Relaxed structures from a DFT study of the Si vacancy on Si-terminated C40 NbSi2(10-10)

They can include metastable forms and reference structures, such as a clean host or a free molecule. Learned potentials proposed many of the starting structures, and made any amorphous part.

A slab (Nb24Si59), relaxed in r2SCAN with the first 36 atoms held:
83
Lattice="9.5885 -6.5819 0 9.5885 6.5819 0 0 0 24" pbc="T T F"
Si 2.397 1.097 6.5
Si 7.191 1.097 6.5
Si 11.986 1.097 6.5
Si 16.78 1.097 6.5
Si 6.051 -3.291 7.158
Si 10.846 -3.291 7.158
Si 3.537 -1.097 7.158
Si 8.331 -1.097 7.158
Si 13.125 -1.097 7.158
Si 6.051 3.291 7.158
Si 10.846 3.291 7.158
Si 8.331 5.485 7.158
Nb 9.588 -5.485 7.816
Nb 4.794 1.097 7.816
Nb 9.588 1.097 7.816
Nb 14.383 1.097 7.816
Si 8.331 -3.291 8.474
Si 13.125 -3.291 8.474
Si 6.051 -1.097 8.474
Si 10.846 -1.097 8.474
Si 15.64 -1.097 8.474
Si 8.331 3.291 8.474
Si 13.125 3.291 8.474
Si 10.846 5.485 8.474
Si 2.397 1.097 9.132
Si 7.191 1.097 9.132
Si 11.986 1.097 9.132
Si 16.78 1.097 9.132
Nb 5.993 -3.291 9.892
Nb 10.787 -3.291 9.892
Nb 3.596 -1.097 9.892
Nb 8.39 -1.097 9.892
Nb 13.184 -1.097 9.892
Nb 5.993 3.291 9.892
Nb 10.787 3.291 9.892
Nb 8.39 5.485 9.892
Si 9.588 -5.483 10.55
Si 4.797 1.098 10.551
Si 9.599 1.095 10.552
Si 14.38 1.097 10.613
Si 8.45 -3.281 11.339
Si 13.243 -3.283 11.334
Si 5.946 -1.118 11.33
Si 10.737 -1.114 11.334
Si 15.533 -1.113 11.344
Si 8.453 3.298 11.335
Si 13.239 3.297 11.334
Si 10.722 5.467 11.323
Nb 2.379 1.101 11.949
Nb 16.774 1.102 11.923
Nb 7.18 1.099 11.954
Nb 11.979 1.092 11.972
Si 3.652 -1.075 12.587
Si 8.447 -1.094 12.62
Si 13.269 -1.083 12.627
Si 8.439 5.492 12.618
Si 10.742 3.28 12.746
Si 5.938 -3.32 12.773
Si 10.738 -3.288 12.762
Si 5.948 3.277 12.764
Si 9.557 -5.473 13.123
Si 4.777 1.1 13.115
Si 9.578 1.107 13.112
Si 14.367 1.108 13.271
Nb 8.349 -3.316 14.043
Nb 13.153 -3.337 14.02
Nb 15.623 -1.053 14.038
Nb 5.996 -1.044 14.014
Nb 10.802 -1.008 14.025
Nb 8.395 3.26 14.041
Nb 13.148 3.357 14.02
Nb 10.819 5.545 13.998
Si 2.297 1.149 14.721
Si 7.151 1.129 14.725
Si 16.643 1.156 14.67
Si 12.115 1.109 14.791
Si 13.246 -1.051 15.187
Si 3.627 -0.978 15.307
Si 8.427 -1.019 15.286
Si 8.43 5.57 15.277
Si 9.633 1.106 15.545
Si 9.545 -5.457 15.586
Si 4.777 1.145 15.58

A slab (Nb24Si59), relaxed in r2SCAN with the first 36 atoms held:
83
Lattice="9.5885 -6.5819 0 9.5885 6.5819 0 0 0 24" pbc="T T F"
Si 2.397 1.097 6.5
Si 7.191 1.097 6.5
Si 11.986 1.097 6.5
Si 16.78 1.097 6.5
Si 6.051 -3.291 7.158
Si 10.846 -3.291 7.158
Si 3.537 -1.097 7.158
Si 8.331 -1.097 7.158
Si 13.125 -1.097 7.158
Si 6.051 3.291 7.158
Si 10.846 3.291 7.158
Si 8.331 5.485 7.158
Nb 9.588 -5.485 7.816
Nb 4.794 1.097 7.816
Nb 9.588 1.097 7.816
Nb 14.383 1.097 7.816
Si 8.331 -3.291 8.474
Si 13.125 -3.291 8.474
Si 6.051 -1.097 8.474
Si 10.846 -1.097 8.474
Si 15.64 -1.097 8.474
Si 8.331 3.291 8.474
Si 13.125 3.291 8.474
Si 10.846 5.485 8.474
Si 2.397 1.097 9.132
Si 7.191 1.097 9.132
Si 11.986 1.097 9.132
Si 16.78 1.097 9.132
Nb 5.993 -3.291 9.892
Nb 10.787 -3.291 9.892
Nb 3.596 -1.097 9.892
Nb 8.39 -1.097 9.892
Nb 13.184 -1.097 9.892
Nb 5.993 3.291 9.892
Nb 10.787 3.291 9.892
Nb 8.39 5.485 9.892
Si 9.599 1.096 10.548
Si 9.591 -5.487 10.553
Si 4.791 1.099 10.563
Si 14.38 1.097 10.603
Si 8.454 -3.285 11.331
Si 13.245 -3.287 11.335
Si 5.924 -1.095 11.322
Si 10.74 -1.114 11.335
Si 15.539 -1.112 11.341
Si 8.456 3.302 11.34
Si 13.224 3.298 11.33
Si 10.738 5.468 11.331
Nb 7.189 1.098 11.94
Nb 16.772 1.107 11.945
Nb 2.389 1.096 11.961
Nb 11.985 1.093 11.97
Si 5.905 -3.294 12.618
Si 8.435 -1.101 12.622
Si 13.27 -1.09 12.616
Si 8.451 5.504 12.622
Si 3.636 -1.072 12.72
Si 10.734 3.292 12.725
Si 10.762 -3.293 12.757
Si 5.95 3.264 12.755
Si 9.577 -5.452 13.11
Si 9.578 1.108 13.117
Si 4.789 1.078 13.15
Si 14.385 1.093 13.314
Nb 13.164 -3.327 14.021
Nb 6.041 -1.079 14.043
Nb 15.631 -1.085 14.029
Nb 10.811 -1.024 14.016
Nb 8.399 3.271 14.039
Nb 13.152 3.278 13.994
Nb 10.752 5.57 13.99
Nb 8.331 -3.308 14.064
Si 2.391 1.097 14.73
Si 16.687 1.09 14.706
Si 7.11 1.175 14.713
Si 12.095 1.087 14.802
Si 5.817 -3.444 15.154
Si 13.266 -1.035 15.17
Si 8.473 -0.938 15.246
Si 8.441 5.54 15.324
Si 9.57 -5.484 15.566
Si 4.78 1.028 15.55
Si 9.638 1.167 15.555

A slab (Nb24Si59), relaxed in r2SCAN with the first 36 atoms held:
83
Lattice="9.5885 -6.5819 0 9.5885 6.5819 0 0 0 24" pbc="T T F"
Si 2.397 1.097 6.5
Si 7.191 1.097 6.5
Si 11.986 1.097 6.5
Si 16.78 1.097 6.5
Si 6.051 -3.291 7.158
Si 10.846 -3.291 7.158
Si 3.537 -1.097 7.158
Si 8.331 -1.097 7.158
Si 13.125 -1.097 7.158
Si 6.051 3.291 7.158
Si 10.846 3.291 7.158
Si 8.331 5.485 7.158
Nb 9.588 -5.485 7.816
Nb 4.794 1.097 7.816
Nb 9.588 1.097 7.816
Nb 14.383 1.097 7.816
Si 8.331 -3.291 8.474
Si 13.125 -3.291 8.474
Si 6.051 -1.097 8.474
Si 10.846 -1.097 8.474
Si 15.64 -1.097 8.474
Si 8.331 3.291 8.474
Si 13.125 3.291 8.474
Si 10.846 5.485 8.474
Si 2.397 1.097 9.132
Si 7.191 1.097 9.132
Si 11.986 1.097 9.132
Si 16.78 1.097 9.132
Nb 5.993 -3.291 9.892
Nb 10.787 -3.291 9.892
Nb 3.596 -1.097 9.892
Nb 8.39 -1.097 9.892
Nb 13.184 -1.097 9.892
Nb 5.993 3.291 9.892
Nb 10.787 3.291 9.892
Nb 8.39 5.485 9.892
Si 9.588 -5.481 10.545
Si 14.387 1.097 10.55
Si 4.798 1.097 10.556
Si 9.587 1.094 10.56
Si 8.454 -3.27 11.341
Si 13.247 -3.28 11.337
Si 5.951 -1.117 11.333
Si 10.714 -1.118 11.343
Si 15.53 -1.118 11.335
Si 8.449 3.296 11.335
Si 13.243 3.302 11.334
Si 10.739 5.466 11.332
Nb 2.387 1.103 11.941
Nb 11.976 1.095 11.939
Nb 7.187 1.094 11.961
Nb 16.773 1.107 11.959
Si 3.658 -1.081 12.615
Si 13.232 -1.088 12.616
Si 8.449 5.487 12.617
Si 5.94 -3.293 12.735
Si 8.43 -1.107 12.748
Si 10.746 -3.285 12.756
Si 5.954 3.281 12.761
Si 10.743 3.284 12.758
Si 9.584 -5.485 13.1
Si 4.782 1.113 13.12
Si 9.574 1.092 13.143
Si 14.359 1.108 13.122
Nb 8.378 -3.395 14
Nb 13.177 -3.303 14.041
Nb 5.957 -1.037 14.001
Nb 10.831 -1.015 14.03
Nb 15.594 -1.035 14.022
Nb 8.383 3.268 14.041
Nb 13.177 3.279 14.032
Nb 10.804 5.558 14.03
Si 2.377 1.137 14.698
Si 7.219 1.066 14.708
Si 16.713 1.122 14.73
Si 11.903 1.183 14.704
Si 3.626 -1.026 15.31
Si 13.211 -1.003 15.292
Si 8.422 5.551 15.293
Si 9.58 1.065 15.547
Si 9.57 -5.464 15.56
Si 4.812 1.086 15.578
Si 14.351 1.128 15.595

A slab (Nb24Si59), relaxed in r2SCAN with the first 36 atoms held:
83
Lattice="9.5885 -6.5819 0 9.5885 6.5819 0 0 0 24" pbc="T T F"
Si 2.397 1.097 6.5
Si 7.191 1.097 6.5
Si 11.986 1.097 6.5
Si 16.78 1.097 6.5
Si 6.051 -3.291 7.158
Si 10.846 -3.291 7.158
Si 3.537 -1.097 7.158
Si 8.331 -1.097 7.158
Si 13.125 -1.097 7.158
Si 6.051 3.291 7.158
Si 10.846 3.291 7.158
Si 8.331 5.485 7.158
Nb 9.588 -5.485 7.816
Nb 4.794 1.097 7.816
Nb 9.588 1.097 7.816
Nb 14.383 1.097 7.816
Si 8.331 -3.291 8.474
Si 13.125 -3.291 8.474
Si 6.051 -1.097 8.474
Si 10.846 -1.097 8.474
Si 15.64 -1.097 8.474
Si 8.331 3.291 8.474
Si 13.125 3.291 8.474
Si 10.846 5.485 8.474
Si 2.397 1.097 9.132
Si 7.191 1.097 9.132
Si 11.986 1.097 9.132
Si 16.78 1.097 9.132
Nb 5.993 -3.291 9.892
Nb 10.787 -3.291 9.892
Nb 3.596 -1.097 9.892
Nb 8.39 -1.097 9.892
Nb 13.184 -1.097 9.892
Nb 5.993 3.291 9.892
Nb 10.787 3.291 9.892
Nb 8.39 5.485 9.892
Si 4.787 1.109 10.546
Si 9.601 1.095 10.549
Si 9.582 -5.485 10.609
Si 14.392 1.091 10.613
Si 8.456 -3.291 11.325
Si 13.245 -3.281 11.341
Si 5.934 -1.083 11.297
Si 10.742 -1.115 11.336
Si 15.537 -1.114 11.348
Si 8.456 3.292 11.332
Si 13.222 3.287 11.326
Si 10.726 5.472 11.346
Nb 2.391 1.104 11.911
Nb 7.184 1.099 11.952
Nb 11.988 1.087 11.971
Nb 16.773 1.095 11.969
Si 5.911 -3.282 12.57
Si 3.643 -1.073 12.599
Si 8.436 -1.09 12.598
Si 13.268 -1.094 12.623
Si 8.475 5.496 12.64
Si 10.739 -3.323 12.778
Si 5.947 3.274 12.761
Si 10.738 3.273 12.757
Si 4.761 1.095 13.113
Si 9.59 1.089 13.105
Si 9.561 -5.461 13.292
Si 14.398 1.089 13.328
Nb 13.142 -3.336 14.029
Nb 8.299 -3.241 14.019
Nb 6.001 -1.097 14.008
Nb 15.634 -1.077 14.03
Nb 10.798 -1.033 14.016
Nb 8.367 3.21 14.014
Nb 10.819 5.546 14.033
Nb 13.191 3.341 14.06
Si 16.911 1.041 14.737
Si 7.094 1.117 14.737
Si 2.215 1.184 14.668
Si 12.08 1.105 14.796
Si 5.889 -3.581 15.049
Si 13.265 -1.015 15.164
Si 8.491 5.462 15.202
Si 8.451 -0.962 15.288
Si 3.578 -0.928 15.274
Si 9.62 1.152 15.544
Si 4.755 1.15 15.574

A slab (Nb24Si59), relaxed in r2SCAN with the first 36 atoms held:
83
Lattice="9.5885 -6.5819 0 9.5885 6.5819 0 0 0 24" pbc="T T F"
Si 2.397 1.097 6.5
Si 7.191 1.097 6.5
Si 11.986 1.097 6.5
Si 16.78 1.097 6.5
Si 6.051 -3.291 7.158
Si 10.846 -3.291 7.158
Si 3.537 -1.097 7.158
Si 8.331 -1.097 7.158
Si 13.125 -1.097 7.158
Si 6.051 3.291 7.158
Si 10.846 3.291 7.158
Si 8.331 5.485 7.158
Nb 9.588 -5.485 7.816
Nb 4.794 1.097 7.816
Nb 9.588 1.097 7.816
Nb 14.383 1.097 7.816
Si 8.331 -3.291 8.474
Si 13.125 -3.291 8.474
Si 6.051 -1.097 8.474
Si 10.846 -1.097 8.474
Si 15.64 -1.097 8.474
Si 8.331 3.291 8.474
Si 13.125 3.291 8.474
Si 10.846 5.485 8.474
Si 2.397 1.097 9.132
Si 7.191 1.097 9.132
Si 11.986 1.097 9.132
Si 16.78 1.097 9.132
Nb 5.993 -3.291 9.892
Nb 10.787 -3.291 9.892
Nb 3.596 -1.097 9.892
Nb 8.39 -1.097 9.892
Nb 13.184 -1.097 9.892
Nb 5.993 3.291 9.892
Nb 10.787 3.291 9.892
Nb 8.39 5.485 9.892
Si 4.783 1.112 10.549
Si 9.585 -5.487 10.552
Si 9.597 1.096 10.553
Si 14.384 1.093 10.606
Si 8.472 -3.287 11.329
Si 13.239 -3.291 11.337
Si 5.94 -1.076 11.294
Si 10.743 -1.111 11.331
Si 15.53 -1.124 11.349
Si 8.459 3.301 11.343
Si 13.222 3.289 11.323
Si 10.715 5.463 11.338
Nb 2.375 1.095 11.944
Nb 16.759 1.101 11.93
Nb 7.185 1.098 11.959
Nb 11.999 1.088 11.987
Si 5.942 -3.245 12.545
Si 3.643 -1.086 12.598
Si 8.442 -1.1 12.618
Si 13.265 -1.105 12.633
Si 10.744 3.283 12.748
Si 8.406 5.502 12.657
Si 10.748 -3.298 12.754
Si 5.945 3.275 12.762
Si 9.521 -5.473 13.117
Si 4.769 1.087 13.116
Si 9.595 1.091 13.117
Si 14.422 1.064 13.257
Nb 13.149 -3.347 14.026
Nb 5.996 -1.08 14.021
Nb 15.618 -1.109 14.05
Nb 10.803 -1.034 14.017
Nb 8.404 3.222 14.026
Nb 13.211 3.323 14.033
Nb 10.797 5.55 14.022
Nb 8.355 -3.276 14.059
Si 7.134 1.116 14.728
Si 2.247 1.155 14.743
Si 12.088 1.092 14.811
Si 5.996 -3.854 14.869
Si 13.262 -1.044 15.178
Si 3.591 -0.983 15.292
Si 8.447 -0.999 15.301
Si 8.422 5.501 15.258
Si 9.42 -5.504 15.512
Si 4.76 1.12 15.576
Si 9.626 1.103 15.558
